Relaxed structures from a DFT study of one added water molecule (whole or as two hydroxyls) in amorphous In-Ga oxide (In:Ga = 1:5)

They can include metastable forms and reference structures, such as a clean host or a free molecule. Learned potentials proposed many of the starting structures, and made any amorphous part.

A periodic cell (Ga60H2In12O109), relaxed in r2SCAN:
183
Lattice="12.9408 0 0 0 12.9408 0 0 0 12.9408" pbc="T T T"
Ga 6.151 5.126 0.111
O 9.605 12.288 0.132
In 12.205 8.175 0.196
Ga 5.072 10.224 0.338
Ga 10.064 1.184 0.388
O 5.869 2.029 0.402
O 2.807 2.254 0.423
Ga 7.905 8.348 0.361
O 8.329 1.76 0.469
O 6.35 11.585 0.647
In 2.656 0.255 0.82
O 8.464 10.019 0.753
O 7.556 4.26 0.913
O 1.182 8.441 0.901
Ga 5.611 0.275 1.076
O 0.02 6.123 1.124
O 11.706 0.57 1.174
O 0.199 3.377 1.163
O 10.529 2.779 1.339
Ga 9.388 4.2 1.401
O 10.57 8.184 1.413
O 11.825 10.797 1.359
O 5.402 6.07 1.516
O 1.395 11.779 1.472
Ga 1.982 3.41 1.579
O 2.855 5.037 1.638
Ga 1.987 6.761 1.554
O 8.068 7.114 1.702
Ga 7.052 2.556 1.824
In 2.288 9.932 1.874
Ga 12.108 2.176 2.166
O 10.392 5.49 2.227
In 9.998 10.094 2.159
O 4.5 10.316 2.192
Ga 12.697 12.318 2.238
O 4.199 0.045 2.253
O 6.893 0.762 2.505
Ga 6.603 6.871 2.747
O 3.121 7.985 2.696
O 0.641 1.097 2.767
O 5.201 3.161 2.834
Ga 4.435 4.908 2.765
Ga 12.214 5.856 2.883
Ga 9.694 7.183 2.892
O 8.379 3.215 3.039
O 2.07 3.197 3.412
O 1.197 6.475 3.417
O 9.673 11.819 3.383
Ga 7.966 12.624 3.535
Ga 4.443 8.976 3.579
Ga 4.917 11.857 3.623
O 6.152 8.357 3.743
O 9.226 8.899 3.687
O 1.308 9.65 3.756
O 11.243 2.16 3.945
O 5.908 5.626 3.916
O 11.399 7.222 3.882
O 6.745 11.314 3.9
O 12.392 11.793 4.027
O 12.677 4.519 4.13
Ga 1.575 1.593 4.31
Ga 9.454 2.287 4.273
O 8.552 6.279 4.265
Ga 4.781 2.186 4.368
Ga 1.667 4.821 4.373
O 3.499 5.236 4.398
Ga 1.865 7.962 4.403
In 7.436 4.409 4.649
O 4.134 10.501 4.64
O 4.826 0.376 4.829
In 7.608 9.607 4.777
Ga 1.025 11.173 4.801
O 8.546 0.816 4.922
O 2.01 12.776 4.868
Ga 10.769 11.464 4.962
Ga 12.11 3.171 5.261
O 3.576 8.117 5.3
O 6.226 2.81 5.357
Ga 11.778 8.124 5.406
O 3.223 2.191 5.491
O 9.159 3.586 5.521
In 4.734 6.332 5.663
O 0.676 2.276 5.797
O 11.584 9.933 5.791
O 0.566 7.551 5.9
O 9.032 10.842 5.915
Ga 8.711 6.767 6.004
Ga 3.333 0.334 6.107
O 1.511 4.825 6.289
O 1.757 10.448 6.279
O 6.667 5.592 6.35
O 7.624 8.189 6.376
Ga 3.751 9.961 6.385
O 10.693 12.787 6.369
Ga 8.74 12.597 6.513
O 10.36 7.689 6.64
O 6.896 12.852 6.637
Ga 6.775 1.769 6.718
O 11.345 3.343 6.903
Ga 2.016 3.061 7.038
O 5.716 9.934 7.037
O 3.938 11.838 7.087
H 6.704 5.205 7.24
Ga 0.729 6.2 7.222
Ga 9.526 3.704 7.367
O 9.14 5.563 7.365
In 10.264 9.694 7.537
Ga 5.692 11.764 7.53
O 4.327 6.522 7.706
O 2.535 1.202 7.805
O 8.067 2.618 7.814
Ga 6.934 8.868 7.947
O 3.639 3.621 7.962
O 3.11 9.163 7.972
Ga 1.454 9.984 7.982
O 5.684 1.871 8.193
Ga 10.874 12.799 8.231
O 12.091 6.087 8.319
Ga 10.306 6.592 8.381
O 8.996 12.803 8.432
O 8.339 9.938 8.49
Ga 12.064 3.017 8.611
O 0.917 3.389 8.627
O 12.92 9.136 8.599
Ga 4.488 4.998 8.757
O 1.638 6.726 8.762
Ga 3.279 7.565 8.896
O 11.077 11.11 8.881
O 11.879 1.148 8.997
Ga 4.017 1.96 8.953
O 6.348 4.657 9.048
O 10.404 3.639 9.172
O 1.323 11.423 9.179
O 6.281 11.87 9.229
Ga 6.889 2.826 9.335
O 10.451 8.27 9.342
Ga 2.102 0.101 9.352
O 6.595 7.686 9.357
Ga 8.066 11.562 9.468
O 3.907 0.179 9.714
In 12.871 7.412 9.819
O 9.161 5.943 9.895
Ga 7.329 6.014 9.872
O 4.026 6.006 10.244
In 12.628 10.55 10.229
O 3.317 2.84 10.493
Ga 1.448 3.087 10.455
O 3.566 8.559 10.508
O 1.208 1.142 10.61
O 5.765 2.029 10.745
O 8.114 2.977 10.766
Ga 9.661 9.185 10.774
Ga 5.33 12.565 10.801
Ga 12.259 1.117 10.889
O 12.48 3.116 10.942
Ga 9.944 3.199 10.894
H 4.377 10.341 10.885
O 8.546 10.631 10.992
In 5.349 7.763 11.161
O 0.689 8.787 11.258
O 5.154 10.723 11.327
O 7.2 12.85 11.421
O 10.515 1.552 11.535
Ga 9.94 6.256 11.536
O 11.783 6.624 11.528
O 12.287 12.252 11.458
O 1.556 4.623 11.591
O 6.699 6.175 11.627
O 11.172 9.782 11.742
Ga 3.226 5.331 11.825
Ga 7.259 1.726 11.916
O 8.995 7.814 11.872
Ga 2.366 8.581 12.046
Ga 4.331 2.376 12.087
O 10.167 4.568 12.278
O 4.32 0.299 12.401
O 4.634 4.266 12.419
In 12.533 4.643 12.53
Ga 7.974 11.512 12.607
O 2.927 6.922 12.72
Ga 11.204 11.47 12.7
O 6.092 8.657 12.89
O 3.221 9.971 12.9

A periodic cell (Ga60H2In12O109), relaxed in HSE06:
183
Lattice="12.9408 0 0 0 12.9408 0 0 0 12.9408" pbc="T T T"
Ga 6.15 5.123 0.112
O 9.609 12.291 0.104
In 12.214 8.156 0.189
Ga 5.073 10.208 0.344
Ga 10.066 1.187 0.376
O 5.87 2.019 0.415
Ga 7.91 8.345 0.353
O 8.33 1.756 0.463
O 2.812 2.236 0.451
O 6.357 11.564 0.635
O 8.487 10.013 0.729
In 2.692 0.241 0.832
O 7.561 4.253 0.903
O 1.174 8.434 0.907
Ga 5.637 0.259 1.073
O 0.015 6.111 1.125
O 11.692 0.574 1.186
O 0.2 3.372 1.171
O 10.52 2.783 1.333
Ga 9.38 4.196 1.425
O 10.596 8.184 1.413
O 11.82 10.816 1.353
O 5.415 6.053 1.528
O 1.413 11.793 1.49
Ga 1.98 3.4 1.591
Ga 1.984 6.754 1.557
O 2.849 5.029 1.66
O 8.065 7.124 1.702
Ga 7.063 2.544 1.82
In 2.283 9.926 1.864
In 10.008 10.085 2.141
O 4.23 0.022 2.247
Ga 12.094 2.178 2.168
O 10.386 5.492 2.229
O 4.489 10.304 2.188
Ga 12.699 12.324 2.238
O 6.923 0.747 2.49
O 3.115 7.986 2.694
O 0.609 1.1 2.795
Ga 4.436 4.903 2.774
Ga 6.606 6.869 2.754
O 5.202 3.162 2.861
Ga 12.211 5.859 2.885
Ga 9.694 7.182 2.886
O 8.366 3.223 3.047
O 2.06 3.191 3.424
O 1.198 6.477 3.42
O 9.673 11.789 3.378
Ga 7.979 12.611 3.53
Ga 4.44 8.975 3.576
Ga 4.924 11.857 3.636
O 6.153 8.368 3.72
O 9.225 8.898 3.661
O 1.337 9.66 3.756
O 11.222 2.195 3.946
O 5.903 5.637 3.928
O 11.392 7.217 3.885
O 6.75 11.315 3.907
O 12.399 11.774 4.024
O 12.679 4.53 4.133
Ga 1.557 1.596 4.322
Ga 9.437 2.297 4.285
O 8.543 6.277 4.266
Ga 4.779 2.195 4.392
Ga 1.667 4.821 4.375
O 3.498 5.231 4.406
Ga 1.87 7.965 4.394
O 4.145 10.496 4.643
In 7.417 4.414 4.66
In 7.62 9.601 4.748
O 4.809 0.383 4.826
Ga 1.037 11.177 4.798
O 8.56 0.802 4.908
O 2.002 12.788 4.88
Ga 10.771 11.457 4.955
Ga 12.109 3.184 5.258
O 3.579 8.111 5.291
O 6.228 2.808 5.378
Ga 11.771 8.12 5.406
O 3.219 2.196 5.507
O 9.123 3.584 5.534
In 4.718 6.33 5.666
O 0.669 2.288 5.805
O 11.561 9.922 5.788
O 0.56 7.553 5.891
O 9.02 10.841 5.902
Ga 8.706 6.775 5.999
Ga 3.328 0.341 6.111
O 1.506 4.829 6.292
O 1.758 10.458 6.283
O 6.649 5.601 6.353
O 7.614 8.198 6.355
Ga 3.754 9.971 6.388
O 10.689 12.772 6.358
Ga 8.735 12.591 6.498
O 10.348 7.697 6.636
O 6.895 12.871 6.653
Ga 6.774 1.786 6.752
O 11.329 3.347 6.891
Ga 2.017 3.065 7.046
O 5.701 9.938 7.059
O 3.946 11.847 7.082
H 6.692 5.224 7.243
Ga 0.729 6.212 7.217
Ga 9.518 3.719 7.373
O 9.143 5.577 7.361
In 10.248 9.7 7.526
Ga 5.694 11.767 7.535
O 4.319 6.519 7.705
O 2.546 1.202 7.816
O 8.066 2.631 7.835
Ga 6.929 8.868 7.931
O 3.628 3.626 7.989
O 3.106 9.16 7.965
Ga 1.461 9.993 7.985
O 5.684 1.897 8.22
Ga 10.874 12.788 8.214
O 12.092 6.121 8.312
Ga 10.308 6.611 8.373
O 9.001 12.782 8.415
O 8.33 9.938 8.463
Ga 12.056 3.001 8.587
O 0.904 3.377 8.626
O -0.001 9.142 8.617
Ga 4.491 5.003 8.76
O 1.637 6.734 8.756
Ga 3.276 7.566 8.891
O 11.094 11.103 8.854
O 11.86 1.144 8.988
Ga 4.016 1.966 8.972
O 6.352 4.676 9.048
O 10.416 3.642 9.168
O 1.332 11.423 9.185
O 6.286 11.868 9.233
O 10.435 8.286 9.332
Ga 2.113 0.099 9.354
Ga 6.89 2.851 9.354
O 6.599 7.692 9.351
Ga 8.067 11.547 9.445
O 3.915 0.183 9.725
In 12.885 7.418 9.817
Ga 7.333 6.026 9.874
O 9.162 5.957 9.889
O 4.023 5.999 10.246
In 12.63 10.553 10.222
O 3.306 2.825 10.512
Ga 1.439 3.079 10.452
O 3.575 8.542 10.509
O 1.2 1.137 10.589
O 5.769 2.075 10.766
O 8.13 2.968 10.767
Ga 9.674 9.185 10.783
Ga 5.325 12.544 10.811
Ga 12.258 1.115 10.875
Ga 9.957 3.201 10.889
H 4.359 10.328 10.895
O 12.488 3.105 10.957
O 8.553 10.631 10.972
In 5.36 7.768 11.146
O 0.697 8.782 11.259
O 5.133 10.714 11.329
O 12.285 12.25 11.444
O 7.176 12.854 11.433
O 10.525 1.558 11.532
Ga 9.961 6.256 11.518
O 11.797 6.638 11.519
O 1.553 4.614 11.589
O 6.685 6.174 11.621
O 11.184 9.787 11.734
Ga 3.221 5.325 11.819
Ga 7.257 1.73 11.917
O 9.011 7.808 11.873
Ga 2.367 8.567 12.046
Ga 4.332 2.377 12.101
O 10.2 4.574 12.254
O 4.328 0.296 12.407
O 4.626 4.269 12.432
In 12.542 4.628 12.533
Ga 7.98 11.509 12.59
O 2.903 6.906 12.721
Ga 11.208 11.473 12.691
O 6.101 8.655 12.869
O 3.223 9.948 12.903

A periodic cell (Ga60H2In12O109), relaxed in r2SCAN:
183
Lattice="12.9408 0 0 0 12.9408 0 0 0 12.9408" pbc="T T T"
Ga 6.185 5.135 0.135
In 12.236 8.195 0.193
O 9.609 12.27 0.152
Ga 7.955 8.312 0.342
Ga 10.073 1.179 0.396
O 5.871 1.988 0.396
O 2.809 2.282 0.436
O 8.337 1.726 0.514
O 6.253 11.517 0.515
Ga 5.178 10.028 0.627
O 8.414 10.011 0.795
In 2.62 0.309 0.888
O 7.562 4.219 0.927
O 1.257 8.473 0.853
Ga 5.571 0.222 1.039
O 0.041 6.163 1.127
O 11.715 0.571 1.177
O 0.189 3.404 1.156
O 10.539 2.791 1.326
O 11.847 10.793 1.342
O 10.596 8.191 1.404
O 1.415 11.736 1.429
Ga 9.372 4.186 1.472
O 5.454 6.097 1.523
Ga 1.968 3.444 1.573
O 2.874 5.049 1.619
Ga 2.026 6.774 1.565
O 8.103 7.103 1.686
Ga 7.028 2.513 1.839
In 2.33 9.927 1.911
In 10.014 10.097 2.138
Ga 12.123 2.181 2.153
Ga 12.723 12.305 2.212
O 4.194 12.879 2.246
O 10.395 5.487 2.259
O 4.538 10.229 2.332
O 6.869 0.685 2.468
O 0.71 1.09 2.695
Ga 4.451 4.894 2.739
O 3.138 7.993 2.684
O 5.174 3.098 2.799
Ga 6.725 6.787 2.844
Ga 12.223 5.884 2.888
Ga 9.704 7.189 2.92
O 8.37 3.17 3.047
O 2.039 3.213 3.4
O 1.207 6.49 3.416
O 9.686 11.819 3.362
Ga 7.974 12.598 3.518
Ga 4.45 8.87 3.716
O 9.251 8.915 3.668
Ga 4.941 11.812 3.675
O 6.177 8.278 3.821
O 1.324 9.65 3.772
O 11.265 2.163 3.93
O 5.892 5.501 3.861
O 11.405 7.241 3.89
O 6.77 11.276 3.903
O 12.4 11.838 4
O 12.676 4.543 4.127
O 8.419 6.323 4.209
Ga 1.569 1.595 4.296
Ga 4.756 2.142 4.34
Ga 9.471 2.259 4.27
Ga 1.671 4.833 4.371
O 3.5 5.226 4.385
Ga 1.842 7.956 4.448
In 7.378 4.325 4.691
O 4.191 10.456 4.719
O 4.801 0.339 4.829
In 7.657 9.579 4.785
Ga 0.978 11.157 4.828
O 8.549 0.791 4.898
Ga 10.778 11.49 4.944
O 1.977 12.767 4.871
O 6.195 2.729 5.342
Ga 12.102 3.203 5.256
O 3.565 8.057 5.318
O 3.207 2.175 5.449
Ga 11.757 8.15 5.426
O 9.146 3.549 5.516
In 4.781 6.259 5.674
O 11.653 9.996 5.746
O 0.664 2.292 5.773
O 0.561 7.567 5.907
O 9.055 10.855 5.916
Ga 3.298 0.331 6.103
Ga 8.228 6.577 6.054
O 1.496 4.84 6.283
O 6.661 5.583 6.335
O 1.773 10.467 6.294
O 7.671 8.258 6.442
O 10.694 12.819 6.358
Ga 3.764 9.993 6.452
Ga 8.744 12.607 6.508
O 6.899 12.862 6.646
Ga 6.768 1.779 6.748
O 10.434 7.806 6.706
O 11.34 3.357 6.899
Ga 1.98 3.086 7.023
O 3.938 11.874 7.122
Ga 0.713 6.21 7.228
O 5.699 9.961 7.152
O 9.205 5.58 7.281
Ga 9.514 3.726 7.363
In 10.294 9.736 7.533
Ga 5.697 11.802 7.56
O 4.316 6.54 7.708
O 2.482 1.242 7.761
O 8.07 2.612 7.826
O 3.626 3.662 7.923
Ga 6.946 8.894 8.008
O 3.111 9.19 8.014
Ga 1.453 10.01 7.994
O 5.672 1.895 8.213
Ga 10.88 12.838 8.219
O 12.09 6.078 8.317
Ga 10.324 6.67 8.264
O 9.002 12.825 8.431
O 8.361 9.966 8.527
Ga 12.053 3.055 8.615
O 0.911 3.421 8.629
O 12.917 9.178 8.6
Ga 4.553 5.012 8.716
O 1.614 6.754 8.766
Ga 3.97 2.036 8.899
Ga 3.263 7.553 8.892
O 11.09 11.152 8.879
O 11.895 1.173 8.993
O 10.377 3.626 9.168
O 6.321 4.611 9.191
O 1.342 11.452 9.192
Ga 2.073 0.156 9.326
Ga 6.902 2.821 9.347
O 6.295 11.926 9.265
O 6.583 7.684 9.382
O 10.513 8.278 9.381
Ga 8.088 11.594 9.489
O 3.873 0.285 9.652
O 9.167 5.98 9.824
In 12.834 7.448 9.806
Ga 7.34 6.007 9.851
O 4.021 5.981 10.237
H 4.424 10.431 10.188
In 12.636 10.58 10.231
O 3.332 2.893 10.492
Ga 1.446 3.122 10.457
O 3.573 8.542 10.504
O 1.209 1.184 10.611
Ga 5.34 12.812 10.732
O 5.77 1.913 10.76
O 8.107 2.952 10.791
Ga 9.681 9.198 10.76
Ga 12.26 1.147 10.885
O 12.47 3.144 10.933
Ga 9.944 3.206 10.899
O 8.549 10.627 11.004
O 4.703 10.918 10.981
In 5.299 7.641 11.176
O 0.72 8.815 11.254
O 10.514 1.554 11.542
Ga 9.962 6.264 11.46
O 11.807 6.641 11.531
O 12.302 12.282 11.462
O 7.229 12.839 11.451
O 1.558 4.628 11.625
O 6.748 6.168 11.643
H 3.976 10.737 11.645
O 11.187 9.807 11.738
Ga 3.243 5.304 11.825
O 9.034 7.821 11.855
Ga 7.292 1.712 11.954
Ga 4.322 2.382 12.099
Ga 2.393 8.57 12.051
O 10.183 4.589 12.237
O 4.274 0.306 12.395
O 4.67 4.258 12.427
In 12.512 4.674 12.528
Ga 7.978 11.486 12.609
O 3.005 6.924 12.714
Ga 11.218 11.483 12.692
O 6.147 8.668 12.796
O 3.397 9.956 12.898

A periodic cell (Ga60H2In12O109), relaxed in HSE06:
183
Lattice="12.9408 0 0 0 12.9408 0 0 0 12.9408" pbc="T T T"
Ga 6.186 5.13 0.137
O 9.614 12.276 0.126
In 12.243 8.173 0.184
Ga 7.954 8.306 0.335
Ga 10.074 1.188 0.384
O 5.873 1.978 0.406
O 8.34 1.728 0.517
O 2.817 2.257 0.458
O 6.267 11.491 0.522
Ga 5.174 10.017 0.635
O 1.247 8.469 0.846
O 8.445 10.001 0.764
In 2.665 0.282 0.882
O 7.565 4.214 0.931
Ga 5.602 0.204 1.037
O 0.036 6.152 1.129
O 11.701 0.582 1.186
O 0.19 3.397 1.155
O 10.532 2.805 1.319
O 11.843 10.82 1.343
O 10.629 8.191 1.414
Ga 9.353 4.171 1.539
O 5.463 6.078 1.532
O 1.434 11.755 1.459
Ga 1.966 3.43 1.577
O 2.869 5.038 1.632
Ga 2.023 6.767 1.563
O 8.1 7.112 1.688
Ga 7.027 2.505 1.842
In 2.318 9.918 1.899
In 10.026 10.087 2.123
Ga 12.107 2.19 2.155
Ga 12.721 12.321 2.219
O 4.226 12.86 2.236
O 10.385 5.488 2.271
O 4.518 10.221 2.331
O 6.895 0.673 2.458
O 0.664 1.1 2.73
Ga 4.451 4.889 2.745
O 3.128 7.993 2.669
O 5.187 3.098 2.822
Ga 6.727 6.787 2.849
Ga 12.22 5.889 2.891
Ga 9.702 7.188 2.919
O 8.358 3.174 3.06
O 2.035 3.206 3.402
O 1.208 6.489 3.416
O 9.686 11.79 3.36
Ga 7.985 12.584 3.514
O 9.248 8.914 3.644
Ga 4.441 8.863 3.712
Ga 4.944 11.804 3.681
O 6.177 8.295 3.788
O 1.353 9.657 3.775
O 11.239 2.2 3.934
O 5.882 5.513 3.869
O 11.396 7.233 3.901
O 6.772 11.274 3.907
O 12.406 11.818 4.001
O 12.68 4.548 4.125
O 8.402 6.322 4.21
Ga 1.555 1.601 4.304
Ga 9.453 2.267 4.295
Ga 4.758 2.143 4.356
Ga 1.671 4.829 4.369
O 3.5 5.207 4.391
Ga 1.842 7.954 4.44
In 7.347 4.326 4.701
O 4.206 10.443 4.728
O 4.785 0.339 4.819
In 7.665 9.571 4.758
Ga 0.996 11.166 4.818
O 8.561 0.775 4.888
Ga 10.779 11.48 4.939
O 1.974 12.782 4.875
Ga 12.103 3.213 5.253
O 3.565 8.034 5.295
O 6.196 2.72 5.359
Ga 11.747 8.147 5.431
O 3.207 2.18 5.456
O 9.099 3.547 5.533
In 4.759 6.25 5.678
O 11.629 9.986 5.745
O 0.662 2.306 5.779
O 0.555 7.57 5.898
O 9.042 10.849 5.906
Ga 3.295 0.342 6.101
Ga 8.205 6.577 6.051
O 1.491 4.845 6.284
O 6.64 5.587 6.329
O 1.775 10.491 6.297
O 10.689 12.802 6.348
O 7.637 8.259 6.418
Ga 3.769 10.025 6.464
Ga 8.738 12.595 6.495
O 10.424 7.821 6.711
O 6.899 12.882 6.662
Ga 6.77 1.794 6.779
O 11.323 3.362 6.886
Ga 1.982 3.094 7.03
O 3.949 11.893 7.119
Ga 0.713 6.221 7.222
O 5.681 9.975 7.191
O 9.2 5.597 7.275
Ga 9.504 3.742 7.369
In 10.285 9.743 7.528
Ga 5.701 11.815 7.574
O 4.311 6.537 7.711
O 2.492 1.246 7.767
O 8.068 2.626 7.85
O 3.617 3.669 7.946
Ga 6.939 8.893 7.995
O 3.099 9.188 7.998
Ga 1.45 10.019 7.989
O 5.671 1.922 8.234
Ga 10.88 12.827 8.204
O 12.091 6.11 8.309
Ga 10.323 6.686 8.258
O 9.007 12.805 8.414
O 8.354 9.962 8.501
Ga 12.046 3.039 8.592
O 0.899 3.411 8.625
O 12.926 9.187 8.609
Ga 4.554 5.018 8.725
O 1.612 6.766 8.758
Ga 3.968 2.041 8.913
Ga 3.26 7.559 8.883
O 11.102 11.146 8.861
O 11.876 1.17 8.982
O 10.386 3.629 9.159
O 6.324 4.625 9.2
O 1.344 11.454 9.189
Ga 2.084 0.152 9.322
O 6.308 11.939 9.274
Ga 6.901 2.838 9.369
O 6.586 7.688 9.379
O 10.506 8.288 9.383
Ga 8.095 11.573 9.465
O 3.88 0.287 9.657
O 9.166 5.994 9.816
In 12.843 7.462 9.799
Ga 7.343 6.018 9.858
O 4.022 5.98 10.243
H 4.418 10.419 10.197
In 12.64 10.585 10.225
O 3.325 2.88 10.507
Ga 1.44 3.113 10.453
O 3.586 8.531 10.498
O 1.204 1.177 10.588
Ga 5.345 12.815 10.739
O 5.773 1.922 10.777
O 8.117 2.945 10.798
Ga 9.7 9.197 10.778
Ga 12.26 1.146 10.871
O 12.481 3.129 10.938
Ga 9.955 3.209 10.89
O 8.562 10.629 10.985
O 4.693 10.918 10.978
In 5.309 7.644 11.163
O 0.735 8.82 11.241
Ga 9.99 6.267 11.437
O 12.301 12.282 11.45
O 10.522 1.562 11.538
O 11.828 6.662 11.522
O 7.209 12.842 11.48
O 1.558 4.614 11.625
O 6.736 6.169 11.643
H 3.981 10.73 11.648
O 11.205 9.813 11.738
Ga 3.239 5.298 11.821
O 9.051 7.814 11.86
Ga 7.296 1.713 11.962
Ga 2.396 8.563 12.045
Ga 4.325 2.38 12.11
O 10.235 4.597 12.188
O 4.289 0.299 12.4
O 4.667 4.257 12.432
In 12.517 4.658 12.526
Ga 7.987 11.48 12.596
O 2.981 6.913 12.711
Ga 11.224 11.492 12.688
O 6.145 8.663 12.791
O 3.397 9.946 12.894
